Relaxed structures from a DFT study of the intrinsic stacking fault on (111) in a random zinc-blende Al0.5In0.5As alloy

They can include metastable forms and reference structures, such as a clean host or a free molecule. Learned potentials proposed many of the starting structures, and made any amorphous part.

The alloy (36 Al, 72 As and 36 In atoms), relaxed in r2SCAN:
144
Lattice="12.4909 -7.2116 0 0 14.4232 0 2.0818 1.2019 20.4206" pbc="T T T"
Al 2.145 1.215 0.358
In 6.156 1.2 0.363
In 10.352 1.218 0.433
Al 8.247 4.847 0.36
In 12.487 4.845 0.356
In 10.367 8.421 0.392
Al 4.209 11.991 0.429
Al 8.288 -2.456 0.492
In 0.067 4.816 0.45
Al 4.204 4.795 0.466
In 2.18 8.403 0.469
Al 6.28 8.396 0.47
As 2.188 1.293 2.839
As 8.145 4.869 2.835
As 4.192 11.846 2.897
As 8.441 -2.482 2.967
As 6.076 1.225 2.974
As 4.149 4.82 2.974
As 12.451 4.785 2.963
As 6.28 8.396 2.965
As 10.299 8.512 3.016
As 12.553 -2.219 3.069
As 10.369 1.078 3.058
As 2.238 8.313 3.087
In 12.517 -4.74 3.793
In 6.269 -1.244 3.84
In 8.238 2.425 3.809
Al 4.151 2.473 3.808
Al 6.178 6.038 3.789
In 10.301 6.02 3.789
Al 4.236 9.539 3.803
In 2.127 13.239 3.759
Al 10.421 -1.258 3.854
In 12.541 2.323 3.875
Al 2.151 5.996 3.912
Al 8.268 9.623 3.85
As 10.419 -1.378 6.341
As 4.296 2.503 6.301
As 6.129 6.081 6.3
As 4.17 9.496 6.288
As 12.509 -4.704 6.411
As 8.243 2.372 6.43
As 2.098 5.965 6.425
As 10.363 6 6.395
As 8.147 9.671 6.35
As 2.139 13.262 6.381
As 6.359 -1.113 6.475
As 12.619 2.289 6.491
Al 8.329 -2.414 7.188
Al 12.506 -2.407 7.218
In 10.394 1.11 7.245
Al 6.238 1.247 7.238
Al 4.185 4.819 7.197
Al 2.173 8.342 7.206
Al 6.172 8.394 7.191
In 10.353 8.474 7.25
In 4.231 11.958 7.247
In 2.162 1.293 7.279
In 8.231 4.83 7.334
In 12.515 4.797 7.27
As 8.312 -2.422 9.649
As 12.483 -2.524 9.707
As 6.238 1.328 9.734
As 4.304 4.734 9.7
As 6.118 8.309 9.702
As 2.193 8.456 9.686
As 2.141 1.339 9.905
As 10.29 1.269 9.86
As 12.398 4.897 9.882
As 10.505 8.36 9.884
As 4.146 11.897 9.869
As 8.338 4.845 9.982
Al 12.517 -4.828 10.643
Al 4.221 2.439 10.616
In 2.131 5.97 10.562
Al 6.238 5.989 10.59
Al 4.174 9.571 10.649
In 8.271 9.563 10.594
In 6.243 -1.159 10.659
In 10.397 -1.219 10.673
Al 8.274 2.442 10.652
In 12.519 2.405 10.661
Al 10.407 6.039 10.694
In 2.082 13.269 10.755
As 6.214 5.993 13.049
As 12.477 -4.928 13.12
As 4.187 2.28 13.08
As 8.347 2.278 13.119
As 10.552 6.071 13.147
As 4.134 9.755 13.148
As 1.956 6.04 13.186
As 8.163 9.705 13.204
As 6.23 -1.178 13.31
As 10.375 -1.094 13.306
As 12.64 2.359 13.288
As 2.101 13.244 13.388
Al 12.466 0.017 14.017
In 2.096 3.56 14.039
In 10.441 3.596 14.048
In 8.34 7.212 14.007
In 4.133 7.255 14.025
Al 6.173 10.869 14.012
In 10.388 -3.622 14.051
Al 4.173 0.011 14.055
Al 8.279 -0.002 14.058
In 6.258 3.56 14.064
Al 12.53 7.22 14.095
Al 2.097 10.866 14.063
As 12.453 -0.022 16.453
As 8.173 0.067 16.523
As 4.154 0.179 16.524
As 6.202 10.775 16.465
As 1.946 10.923 16.527
As 4.189 7.055 16.643
As 8.461 7.116 16.631
As 12.522 7.265 16.611
As 10.402 -3.774 16.664
As 2.23 3.553 16.678
As 6.295 3.612 16.721
As 10.381 3.741 16.688
In 12.52 -2.441 17.443
Al 2.104 1.223 17.43
Al 6.193 1.231 17.439
In 10.358 1.214 17.43
Al 12.437 4.898 17.415
In 2.073 8.434 17.375
In 4.141 12.102 17.382
In 8.299 -2.408 17.466
Al 4.238 4.748 17.498
Al 8.322 4.824 17.491
Al 10.435 8.334 17.468
In 6.311 8.351 17.474
As 6.134 1.084 19.919
As 2.182 1.318 19.905
As 12.352 4.898 19.899
As 10.305 8.369 19.942
As 12.405 -2.305 20.05
As 10.351 1.044 20.049
As 4.317 4.767 19.978
As 8.305 4.902 19.96
As 2.108 8.467 19.975
As 4.289 12.066 20.005
As 6.401 8.335 20.102
As 8.33 11.978 20.125

The alloy (36 Al, 72 As and 36 In atoms), relaxed in r2SCAN:
144
Lattice="12.4909 -7.2116 0 0 14.4232 0 -2.0818 1.2019 20.4225" pbc="T T T"
Al 2.132 1.206 0.336
In 6.155 1.202 0.409
In 10.357 1.21 0.402
Al 8.256 4.842 0.36
In 10.376 8.419 0.381
Al 4.196 11.996 0.421
In 0.004 12.06 0.373
Al 8.293 -2.441 0.481
In 0.051 4.809 0.46
Al 4.193 4.792 0.462
In 2.179 8.413 0.458
Al 6.268 8.409 0.486
As 2.17 1.273 2.81
As 8.172 4.857 2.832
As 4.169 11.855 2.886
As 10.332 -5.911 3.002
As 8.459 -2.459 2.95
As 10.383 1.065 3.019
As 6.087 1.221 3.034
As 4.135 4.814 2.965
As 6.266 8.42 2.989
As -0.018 12.004 2.986
As 0.043 4.983 3.085
As 2.235 8.331 3.076
Al 6.185 6.028 3.728
Al 8.304 -4.782 3.792
In 6.262 -1.284 3.834
In 2.138 -1.17 3.821
In 8.283 2.411 3.827
In 0.049 2.467 3.832
Al 4.107 2.455 3.782
In 10.319 6.029 3.799
Al 4.203 9.572 3.84
Al 10.42 -1.238 3.898
Al 2.132 6.015 3.876
In 0.036 9.53 3.866
As 6.218 6.008 6.201
As 8.328 -4.684 6.262
As 4.064 2.364 6.264
As 4.007 9.672 6.342
As 10.408 -1.248 6.42
As 8.446 2.307 6.449
As 10.44 6.034 6.41
As 1.986 6.077 6.361
As 6.261 -1.371 6.469
As 2.209 -1.104 6.466
As 0.154 2.486 6.463
As -0.007 9.486 6.482
Al 8.352 -2.432 7.227
Al 10.454 1.119 7.248
In 6.209 1.156 7.211
Al 0.021 4.833 7.231
Al 2.044 8.389 7.236
In 6.216 8.456 7.189
Al 4.161 11.999 7.211
In 10.435 -5.916 7.251
Al 2.124 1.242 7.266
In 4.125 4.808 7.258
In 8.307 4.803 7.255
In 0.069 11.991 7.277
As 8.323 -2.549 9.712
As 10.493 1.236 9.719
As 0.133 4.749 9.726
As 1.968 8.309 9.735
As 4.131 11.99 9.667
As 2.1 1.33 9.753
As 6.115 1.277 9.834
As 6.352 8.344 9.835
As 10.452 -5.869 9.885
As 4.19 4.836 9.924
As 8.218 4.895 9.867
As -0.02 11.915 9.895
In 6.231 -1.218 10.643
In 10.443 -1.248 10.589
Al 0.055 2.437 10.596
Al 2.093 5.982 10.582
In 4.13 9.549 10.601
Al 0.004 9.575 10.647
Al 8.347 9.578 10.649
In 2.08 -1.155 10.685
In 8.33 2.409 10.668
Al 4.123 2.452 10.663
Al 6.236 6.036 10.683
In 10.39 6.065 10.747
As 2.065 5.983 13.043
As 0.019 2.274 13.065
As 4.185 2.285 13.126
As 6.381 6.073 13.138
As 8.302 9.49 13.123
As -0.03 9.755 13.147
As 10.28 -1.174 13.205
As 4.008 9.699 13.209
As 2.068 -1.178 13.328
As 6.212 -1.091 13.285
As 8.467 2.363 13.291
As 10.419 6.033 13.383
In 10.421 -3.661 14.033
Al 8.295 0.02 14.018
In 4.178 7.209 14.022
In -0.02 7.25 14.014
Al 2.013 10.864 14.011
Al 0.005 0.011 14.052
Al 4.121 0 14.056
In 2.087 3.555 14.065
In 6.274 3.605 14.057
Al 10.422 3.654 14.058
Al 8.357 7.217 14.095
In 6.223 10.811 14.056
As 8.288 -0.017 16.453
As 4.015 0.067 16.521
As -0.004 0.18 16.519
As 10.276 3.708 16.522
As 2.046 10.773 16.466
As 0.037 7.051 16.633
As 4.303 7.113 16.645
As 8.355 7.265 16.61
As 10.56 -3.664 16.671
As 2.133 3.611 16.723
As 6.222 3.748 16.695
As 6.241 10.651 16.668
Al 10.431 -5.995 17.418
In 8.362 -2.44 17.435
Al 2.037 1.232 17.44
In 6.192 1.22 17.428
In 10.411 1.216 17.366
Al 8.282 4.9 17.418
In -0.021 12.102 17.37
Al 0.073 4.746 17.496
Al 4.16 4.82 17.505
Al 6.272 8.337 17.481
In 2.151 8.351 17.48
In 4.138 12.018 17.472
As 1.976 1.091 19.923
As -1.987 1.308 19.888
As 8.199 4.901 19.901
As 8.235 -2.308 20.04
As 6.176 1.055 20.044
As 10.442 1.244 19.968
As 0.14 4.765 19.978
As 4.139 4.898 19.977
As 6.134 8.373 19.96
As 0.119 12.071 19.991
As 2.235 8.336 20.109
As 4.163 11.988 20.133

The alloy (36 Al, 72 As and 36 In atoms), relaxed in r2SCAN:
144
Lattice="12.4909 -7.2116 0 0 14.4232 0 0 -2.4039 20.4211" pbc="T T T"
In 10.382 -6.003 0.37
Al 4.191 -2.433 0.4
Al 2.133 1.211 0.356
In 6.145 1.202 0.385
In 10.355 1.211 0.41
Al 8.252 4.853 0.37
In 0 12.068 0.361
Al 8.285 -2.462 0.505
In 0.063 4.785 0.45
Al 4.211 4.786 0.455
In 2.186 8.407 0.492
Al 6.277 8.395 0.482
As 2.162 1.283 2.842
As 8.155 4.884 2.849
As 4.165 -2.572 2.856
As 10.336 -5.91 2.986
As 8.443 -2.491 2.984
As 10.376 1.075 3.028
As 6.058 1.233 3.004
As 4.157 4.804 2.954
As 12.466 4.815 2.969
As 6.28 8.399 2.984
As 0.062 4.947 3.069
As 2.252 8.331 3.119
Al 8.311 -4.833 3.833
In 6.238 -1.263 3.796
Al 10.439 -1.255 3.833
In 2.144 -1.176 3.807
In 8.248 2.423 3.78
Al 4.102 2.464 3.82
Al 2.154 5.982 3.848
Al 6.165 6.031 3.798
In 10.316 6.041 3.805
In 0.037 9.558 3.846
Al 4.252 9.584 3.826
In 0.029 2.444 3.897
As 8.339 -4.972 6.322
As 10.53 -1.322 6.311
As 4.025 2.481 6.323
As 2.082 5.877 6.32
As 6.068 6.059 6.314
As 4.294 9.718 6.322
As 6.173 -1.25 6.418
As 2.24 -1.1 6.445
As 8.291 2.426 6.389
As 10.402 6.122 6.419
As 0.046 9.648 6.45
As 0.006 2.355 6.556
Al 6.236 8.412 7.133
Al 10.397 -6.014 7.247
In 8.34 -2.484 7.217
In 10.411 1.151 7.248
Al 0.056 4.757 7.204
Al 4.096 4.792 7.201
In 2.186 8.365 7.213
Al 4.19 -2.39 7.254
Al 2.11 1.226 7.274
In 6.155 1.226 7.294
In 8.259 4.883 7.279
In 0.057 12.117 7.296
As 6.221 8.399 9.606
As 10.387 -6.135 9.73
As 4.168 -2.294 9.743
As 4.037 4.706 9.708
As 0.091 4.872 9.684
As 8.223 -2.334 9.835
As 2.222 1.137 9.759
As 2.082 8.3 9.844
As 10.307 1.276 9.864
As 8.413 4.753 9.904
As 0.047 12.16 9.922
As 6.255 1.233 9.954
Al 2.142 -1.177 10.621
Al 6.204 -1.167 10.64
In 0.033 2.382 10.565
Al 4.171 2.387 10.603
Al 2.089 5.977 10.635
In 6.182 5.972 10.591
In 8.297 -4.821 10.661
In 10.428 -1.197 10.685
Al 8.318 2.421 10.685
Al 10.426 5.986 10.665
In 4.17 9.649 10.67
In -0.001 9.652 10.731
As 2.109 -1.331 13.083
As 6.271 -1.329 13.11
As 4.144 2.391 13.058
As 8.471 2.459 13.141
As 10.392 5.888 13.135
As 2.051 6.152 13.139
As 12.362 -4.771 13.19
As 6.081 6.104 13.202
As 8.289 -4.697 13.298
As 10.554 -1.248 13.302
As 4.152 9.634 13.316
As 0.018 9.631 13.372
Al 10.379 -3.589 14.024
In 0.018 -0.043 14.032
In 6.268 3.612 14.011
In 2.054 3.653 14.021
Al 4.09 7.26 14.015
Al 2.09 10.822 14.049
Al 6.198 -3.605 14.059
In 4.182 -0.047 14.058
In 8.356 -0.009 14.057
Al 10.449 3.607 14.091
In 8.303 7.201 14.053
Al 0.016 7.258 14.063
As 10.371 -3.618 16.461
As 6.091 -3.536 16.525
As 12.353 0.101 16.528
As 4.122 7.171 16.468
As 2.076 10.995 16.516
As 2.114 3.451 16.64
As 6.384 3.515 16.636
As 10.441 3.659 16.606
As 0.15 -0.048 16.67
As 4.22 0.01 16.716
As 8.304 0.136 16.695
As 8.32 7.047 16.664
In 10.438 -6.043 17.434
Al 4.111 -2.369 17.435
In 8.271 -2.391 17.442
Al 10.359 1.296 17.42
In 0 4.825 17.387
In 2.054 8.494 17.375
Al 0.025 12.041 17.411
Al 2.16 1.141 17.491
Al 6.246 1.221 17.494
In 4.231 4.748 17.481
Al 8.356 4.731 17.471
In 6.219 8.411 17.47
As 4.047 -2.518 19.916
As 0.104 -2.292 19.881
As 10.275 1.296 19.905
As 8.224 4.766 19.948
As 10.313 -5.913 20.038
As 2.238 1.153 19.971
As 6.233 1.292 19.963
As 0.039 4.843 19.992
As 2.193 8.452 19.994
As 8.257 -2.565 20.062
As 4.318 4.726 20.111
As 6.243 8.369 20.13

The alloy (36 Al, 72 As and 36 In atoms), relaxed in r2SCAN:
144
Lattice="12.4909 -7.2116 0 0 14.4232 0 -2.0818 1.2019 20.4205" pbc="T T T"
Al 2.13 1.207 0.343
Al 8.254 4.85 0.347
In 6.144 1.198 0.409
In 10.356 1.209 0.404
In 0.072 4.814 0.448
In 10.377 8.421 0.396
Al 4.202 11.983 0.413
In 0.002 12.052 0.362
Al 8.295 -2.438 0.504
Al 4.202 4.784 0.47
In 2.197 8.406 0.494
Al 6.291 8.406 0.476
As 2.153 1.28 2.822
As 8.158 4.881 2.817
As 4.174 11.83 2.874
As 10.323 -5.909 3.02
As 8.448 -2.444 2.982
As 10.362 1.075 3.024
As 6.059 1.224 3.033
As 4.142 4.802 2.975
As 6.306 8.416 2.973
As -0.03 11.996 2.973
As 0.07 4.995 3.066
As 2.262 8.326 3.121
Al 6.174 6.04 3.738
Al 8.31 -4.767 3.829
In 6.231 -1.274 3.837
In 2.138 -1.186 3.767
In 8.249 2.438 3.785
In 0.029 2.488 3.827
Al 4.089 2.452 3.815
In 10.313 6.022 3.793
In 0.034 9.52 3.837
Al 4.269 9.549 3.838
Al 10.449 -1.24 3.867
Al 2.156 5.998 3.903
As 6.129 6.06 6.212
As 8.351 -4.629 6.309
As 3.975 2.345 6.304
As 4.333 9.526 6.336
As 10.544 -1.266 6.36
As 2.179 -1.169 6.39
As 8.264 2.418 6.391
As 2.125 5.982 6.4
As 10.387 6.013 6.397
As 0.031 9.443 6.436
As 6.1 -1.285 6.465
As 0.005 2.561 6.453
Al 10.416 -3.585 7.225
In 8.327 -0.072 7.172
Al 4.138 0.034 7.216
In 0.026 0.062 7.236
In 6.102 3.627 7.227
Al 0.071 7.132 7.247
Al 4.165 7.184 7.171
In 8.248 7.296 7.193
In 2.158 10.758 7.211
Al 6.275 10.795 7.229
Al 2.07 3.633 7.26
In 10.433 3.558 7.294
As 10.402 -3.754 9.723
As 4.156 0.158 9.69
As 4.166 7.059 9.675
As 6.349 10.746 9.714
As 8.358 0 9.777
As -0.019 0.123 9.849
As 2.058 3.609 9.766
As 0.139 7.247 9.75
As 8.188 7.24 9.827
As 2.006 10.79 9.832
As 10.524 3.572 9.901
As 6.117 3.689 9.879
Al 2.115 5.971 10.54
In 10.478 -1.258 10.613
In 6.215 -1.196 10.642
Al 0.007 2.437 10.591
Al 4.107 2.448 10.622
Al 6.204 6.033 10.63
In 4.172 9.535 10.594
Al 8.337 9.57 10.613
In 2.092 -1.151 10.703
In 8.303 2.436 10.696
In 10.371 6.06 10.74
Al 0.034 9.588 10.68
As 2.095 5.978 13.017
As 0 2.284 13.07
As 4.178 2.274 13.1
As 6.383 6.07 13.103
As 8.321 9.495 13.101
As 10.295 -1.167 13.232
As 4.035 9.687 13.212
As -0.019 9.758 13.179
As 2.064 -1.187 13.348
As 6.202 -1.082 13.289
As 8.445 2.375 13.32
As 10.414 6.032 13.38
Al -0.003 0.014 14.048
Al 8.293 0.025 14.02
In 2.086 3.553 14.049
In 0.011 7.243 14.017
In 4.194 7.201 14.026
In 6.243 10.814 14.047
Al 2.035 10.853 14.02
In 10.418 -3.651 14.059
Al 4.112 0.002 14.062
In 6.247 3.613 14.059
Al 10.417 3.654 14.064
Al 8.354 7.22 14.076
As 8.289 -0.015 16.46
As 4.013 0.074 16.526
As -0.01 0.178 16.52
As 10.275 3.712 16.526
As 2.057 10.773 16.475
As 0.046 7.053 16.638
As 4.304 7.112 16.648
As 8.353 7.265 16.594
As 10.554 -3.661 16.692
As 2.133 3.61 16.711
As 6.214 3.751 16.695
As 6.25 10.658 16.66
Al 10.426 -5.996 17.422
Al 2.03 1.232 17.44
In 6.192 1.223 17.433
In 10.416 1.22 17.369
Al 8.277 4.903 17.411
In -0.017 12.098 17.371
In 8.359 -2.432 17.455
Al 0.079 4.746 17.493
Al 4.155 4.82 17.505
Al 6.278 8.341 17.466
In 2.156 8.353 17.493
In 4.149 12.022 17.469
As 1.97 1.083 19.924
As -1.988 1.306 19.893
As 8.195 4.898 19.893
As 6.149 8.375 19.94
As 0.154 4.761 19.972
As 4.141 4.893 19.974
As -2.035 8.466 19.974
As 0.123 12.056 19.993
As 8.241 -2.302 20.061
As 6.173 1.054 20.051
As 2.249 8.331 20.122
As 4.177 11.986 20.129

The alloy (36 Al, 72 As and 36 In atoms), relaxed in r2SCAN:
144
Lattice="12.4909 -7.2116 0 0 14.4232 0 0 -2.4039 20.4219" pbc="T T T"
Al 2.129 1.214 0.339
In 10.377 -5.994 0.399
Al 4.2 -2.436 0.413
In 6.139 1.202 0.395
In 10.359 1.214 0.391
Al 8.254 4.853 0.351
In 0.001 12.056 0.36
Al 8.287 -2.44 0.5
In 0.066 4.809 0.458
Al 4.207 4.784 0.475
In 2.19 8.411 0.497
Al 6.291 8.402 0.475
As 2.158 1.284 2.818
As 8.161 4.878 2.823
As 4.183 -2.587 2.872
As 10.326 -5.903 3.026
As 8.444 -2.451 2.977
As 10.382 1.079 3.006
As 6.06 1.227 3.016
As 4.153 4.795 2.983
As 12.472 4.782 2.97
As 6.306 8.405 2.972
As 0.063 4.979 3.079
As 2.257 8.328 3.122
Al 8.302 -4.774 3.835
In 6.239 -1.259 3.833
In 2.145 -1.178 3.76
Al 10.436 -1.228 3.849
Al 4.094 2.441 3.824
In 8.261 2.421 3.758
Al 6.181 6.036 3.766
In 10.324 6.023 3.775
Al 4.27 9.552 3.818
In 0.04 2.471 3.86
Al 2.157 5.993 3.881
In 0.038 9.529 3.867
As 8.334 -4.63 6.316
As 10.519 -1.233 6.334
As 3.983 2.326 6.318
As 6.134 6.062 6.256
As 4.335 9.54 6.306
As 2.187 -1.154 6.381
As 8.282 2.394 6.358
As 2.127 5.984 6.365
As 10.404 6.016 6.373
As 6.114 -1.253 6.461
As 0.021 2.545 6.496
As 0.036 9.46 6.476
Al 4.142 7.211 7.147
Al 6.254 -3.594 7.208
Al 10.413 -3.553 7.156
In 6.131 3.594 7.206
Al 0.07 7.117 7.208
In 8.282 7.29 7.214
In 2.184 10.779 7.208
In 8.324 -0.057 7.261
In 0.031 0.031 7.287
Al 4.141 0.015 7.263
In 10.409 3.572 7.29
Al 2.1 3.651 7.257
As 10.408 -3.606 9.615
As 4.076 7.192 9.637
As 6.234 -3.477 9.682
As 0.116 7.153 9.692
As 4.133 0.013 9.772
As 6.229 3.456 9.847
As 2.227 3.665 9.752
As 2.077 10.941 9.824
As 0.005 -0.148 9.917
As 8.229 0.063 9.903
As 10.285 3.623 9.902
As 8.415 7.152 9.85
Al 2.119 -1.187 10.641
Al 6.193 -1.171 10.599
In 10.429 -1.199 10.644
In 0.037 2.405 10.587
Al 4.168 2.36 10.596
Al 2.114 6.017 10.595
In 6.194 5.968 10.615
In 8.308 -4.77 10.662
Al 8.301 2.404 10.675
In 12.481 2.399 10.695
Al 10.414 5.953 10.692
In 4.168 9.63 10.667
As 2.094 -1.342 13.107
As 6.256 -1.333 13.085
As 4.146 2.36 13.061
As 8.459 2.456 13.139
As 2.063 6.173 13.114
As 12.36 -4.754 13.214
As 10.391 5.88 13.163
As 6.087 6.094 13.229
As 8.296 -4.667 13.303
As 10.549 -1.236 13.277
As 0.011 9.618 13.347
As 4.15 9.617 13.319
Al 10.381 -3.566 14.036
In 0.014 -0.033 14.05
In 8.341 -0.015 14.044
In 6.26 3.598 14.024
In 2.068 3.665 14.003
Al 0.017 7.255 14.049
Al 4.096 7.252 14.029
Al 2.082 10.804 14.046
Al 6.19 -3.602 14.05
In 4.173 -0.067 14.076
Al 10.444 3.593 14.09
In 8.306 7.22 14.052
As 10.37 -3.616 16.471
As 6.086 -3.538 16.517
As 12.356 0.096 16.514
As 4.122 7.163 16.481
As 2.069 10.984 16.517
As 2.123 3.454 16.627
As 6.384 3.508 16.648
As 10.442 3.65 16.602
As 0.147 -0.05 16.687
As 4.217 0 16.729
As 8.299 0.133 16.685
As 8.324 7.053 16.664
Al 4.107 -2.381 17.439
In 8.264 -2.39 17.435
Al 10.359 1.288 17.408
In 0.009 4.824 17.377
In 2.053 8.488 17.379
Al 0.02 12.035 17.419
In 10.439 -6.04 17.451
Al 2.159 1.147 17.492
Al 6.244 1.213 17.5
In 4.234 4.742 17.497
Al 8.362 4.733 17.464
In 6.219 8.412 17.469
As 4.046 -2.521 19.921
As 0.092 -2.294 19.892
As 10.276 1.296 19.89
As 8.234 4.773 19.941
As 2.235 1.164 19.974
As 6.227 1.292 19.969
As 0.047 4.856 19.979
As 2.202 8.454 19.998
As 10.318 -5.903 20.057
As 8.252 -2.551 20.053
As 4.324 4.727 20.128
As 6.251 8.378 20.129

The alloy (36 Al, 72 As and 36 In atoms), relaxed in r2SCAN:
144
Lattice="12.4909 -7.2116 0 0 14.4232 0 2.0818 1.2019 20.4221" pbc="T T T"
Al 2.13 1.208 0.341
Al 8.251 4.851 0.343
In 6.143 1.198 0.398
In 10.353 1.215 0.402
In 12.494 4.844 0.354
In 10.371 8.424 0.4
Al 4.2 11.985 0.41
Al 8.289 -2.445 0.5
In 0.072 4.816 0.46
Al 4.203 4.787 0.469
In 2.185 8.405 0.503
Al 6.293 8.402 0.476
As 2.163 1.281 2.819
As 8.159 4.882 2.814
As 4.182 11.84 2.87
As 8.446 -2.457 2.976
As 10.378 1.082 3.02
As 6.067 1.226 3.02
As 4.151 4.804 2.976
As 12.471 4.789 2.963
As 6.315 8.411 2.973
As 10.321 8.516 3.025
As 12.569 -2.216 3.08
As 2.251 8.327 3.13
In 12.526 -4.731 3.823
In 6.242 -1.266 3.835
Al 10.438 -1.239 3.844
In 8.259 2.434 3.768
Al 4.101 2.453 3.808
Al 6.179 6.039 3.753
In 10.32 6.018 3.776
Al 4.269 9.549 3.803
In 2.142 13.24 3.771
In 12.525 2.331 3.87
Al 2.171 5.998 3.916
Al 8.31 9.652 3.857
As 6.131 6.057 6.237
As 10.516 -1.261 6.324
As 3.989 2.343 6.294
As 4.334 9.528 6.282
As 12.499 -4.662 6.448
As 8.27 2.413 6.371
As 2.147 5.984 6.419
As 10.397 6.006 6.375
As 8.344 9.787 6.352
As 2.177 13.256 6.396
As 6.114 -1.272 6.463
As 12.519 2.264 6.479
Al 10.432 -3.567 7.21
In 8.33 -0.056 7.213
Al 12.541 -0.09 7.171
Al 4.142 0.033 7.208
Al 2.079 3.613 7.249
In 6.119 3.611 7.236
Al 4.184 7.223 7.19
In 8.269 7.268 7.215
In 2.199 10.76 7.221
Al 6.237 10.804 7.209
In 10.399 3.574 7.333
In 12.51 7.265 7.251
As 12.505 -0.023 9.628
As 10.499 -3.671 9.701
As 4.147 0.144 9.68
As 2.091 3.462 9.74
As 4.302 7.269 9.708
As 6.152 10.781 9.683
As 8.325 0.135 9.832
As 2.212 10.783 9.847
As 6.196 3.616 9.892
As 8.31 7.057 9.853
As 12.368 7.227 9.871
As 10.299 3.669 9.959
Al 12.499 -4.848 10.601
Al 4.158 2.407 10.611
In 2.137 5.98 10.561
Al 6.234 5.985 10.606
Al 4.207 9.598 10.64
In 8.306 9.577 10.597
In 6.203 -1.178 10.654
In 10.416 -1.209 10.667
Al 8.27 2.447 10.677
In 12.502 2.391 10.662
Al 10.388 6.02 10.685
In 2.09 13.274 10.703
As 12.476 -4.924 13.093
As 4.151 2.253 13.082
As 8.339 2.283 13.145
As 6.23 5.982 13.07
As 10.548 6.07 13.147
As 4.154 9.762 13.147
As 1.962 6.05 13.193
As 8.188 9.714 13.213
As 6.207 -1.194 13.312
As 10.385 -1.078 13.305
As 12.626 2.36 13.294
As 2.096 13.239 13.351
Al 8.267 -0.009 14.044
Al 12.471 0.024 14.032
In 2.084 3.567 14.041
In 8.347 7.22 14.024
In 4.147 7.258 14.026
Al 2.099 10.862 14.04
Al 6.188 10.862 14.024
In 10.408 -3.606 14.054
Al 4.156 -0.006 14.063
In 6.227 3.544 14.066
In 10.433 3.602 14.068
Al 12.53 7.224 14.072
As 12.458 -0.015 16.468
As 8.17 0.062 16.514
As 4.152 0.171 16.529
As 6.214 10.771 16.476
As 1.949 10.924 16.508
As 4.199 7.059 16.645
As 8.466 7.117 16.647
As 12.526 7.266 16.59
As 10.416 -3.767 16.665
As 2.228 3.555 16.679
As 6.29 3.607 16.723
As 10.384 3.744 16.701
Al 2.1 1.221 17.421
Al 6.194 1.227 17.439
In 10.349 1.213 17.429
Al 12.445 4.903 17.407
In 2.085 8.44 17.378
In 4.142 12.092 17.377
In 8.309 -2.407 17.47
In 12.526 -2.434 17.458
Al 4.237 4.749 17.497
Al 8.32 4.82 17.497
Al 10.445 8.339 17.463
In 6.316 8.352 17.497
As 6.131 1.083 19.92
As 2.172 1.312 19.894
As 12.358 4.902 19.889
As 10.312 8.375 19.937
As 4.313 4.764 19.977
As 8.303 4.894 19.967
As 2.122 8.466 19.979
As 4.284 12.053 19.997
As 8.334 -2.442 20.128
As 12.405 -2.301 20.065
As 10.335 1.05 20.05
As 6.405 8.335 20.128
